Relaxed crystal structures

PbMo2O5(SeO3)2 (P-1), relaxed in r2SCAN+rVV10:
{"group": "P-1", "cell": {"a": 7.772, "b": 8.207, "c": 8.835, "alpha": 83.03, "beta": 64.95, "gamma": 66.02}, "sites": [["Pb", "2i", 0.0825, 0.2223, 0.4711], ["Mo", "2i", 0.2258, 0.9652, 0.0467], ["Mo", "2i", 0.2331, 0.3721, 0.8038], ["Se", "2i", 0.2545, 0.5534, 0.1452], ["Se", "2i", 0.2686, 0.767, 0.6843], ["O", "2i", 0.0966, 0.5218, 0.0675], ["O", "2i", 0.105, 0.9036, 0.8692], ["O", "2i", 0.1181, 0.7823, 0.1911], ["O", "2i", 0.1393, 0.6275, 0.7196], ["O", "2i", 0.167, 0.4921, 0.3409], ["O", "2i", 0.1862, 0.889, 0.5458], ["O", "2i", 0.2348, 0.1685, 0.9246], ["O", "2i", 0.2703, 0.0201, 0.2031], ["O", "2i", 0.2879, 0.2798, 0.6161], ["O", "2i", 0.4522, 0.7993, 0.9225], ["O", "2i", 0.4551, 0.3883, 0.7818]]}

SrPbMo2O8 (I-4), relaxed in r2SCAN+rVV10:
{"group": "I-4", "cell": {"a": 5.408, "c": 11.932}, "sites": [["Pb", "2b", 0, 0, 0.5], ["Sr", "2c", 0, 0.5, 0.25], ["Mo", "2a", 0, 0, 0], ["Mo", "2d", 0, 0.5, 0.75], ["O", "8g", 0.235, 0.8614, 0.9173], ["O", "8g", 0.7655, 0.6425, 0.8315]]}

Pb2MoO4(SO4) (I-4), relaxed in r2SCAN+rVV10:
{"group": "I-4", "cell": {"a": 5.258, "c": 12.151}, "sites": [["Pb", "2b", 0, 0, 0.5], ["Pb", "2c", 0, 0.5, 0.25], ["Mo", "2a", 0, 0, 0], ["S", "2d", 0, 0.5, 0.75], ["O", "8g", 0.2566, 0.8771, 0.922], ["O", "8g", 0.8016, 0.6208, 0.8202]]}

Pb2WMoO8 (I-4), relaxed in r2SCAN+rVV10:
{"group": "I-4", "cell": {"a": 5.441, "c": 11.945}, "sites": [["Pb", "2b", 0, 0, 0.5], ["Pb", "2c", 0, 0.5, 0.25], ["Mo", "2a", 0, 0, 0], ["W", "2d", 0, 0.5, 0.75], ["O", "8g", 0.2313, 0.8573, 0.9176], ["O", "8g", 0.7664, 0.6424, 0.8327]]}

KBiWMoO8 (I-4), relaxed in r2SCAN+rVV10:
{"group": "I-4", "cell": {"a": 5.349, "c": 11.718}, "sites": [["Bi", "2b", 0, 0, 0.5], ["K", "2c", 0, 0.5, 0.25], ["W", "2a", 0, 0, 0], ["Mo", "2d", 0, 0.5, 0.75], ["O", "8g", 0.2347, 0.8382, 0.9207], ["O", "8g", 0.7638, 0.6334, 0.8377]]}

KBiWMoO8 (C2), relaxed in r2SCAN+rVV10:
{"group": "I2", "cell": {"a": 5.28, "b": 11.884, "c": 5.446, "beta": 90.8}, "sites": [["Bi", "2a", 0, 0.513, 0], ["K", "2b", 0.5, 0.2533, 0], ["W", "2a", 0, 0.0017, 0], ["Mo", "2b", 0.5, 0.7402, 0], ["O", "4c", 0.8441, 0.9203, 0.2237], ["O", "4c", 0.758, 0.0787, 0.8338], ["O", "4c", 0.6275, 0.8256, 0.7731], ["O", "4c", 0.2458, 0.1534, 0.6392]]}
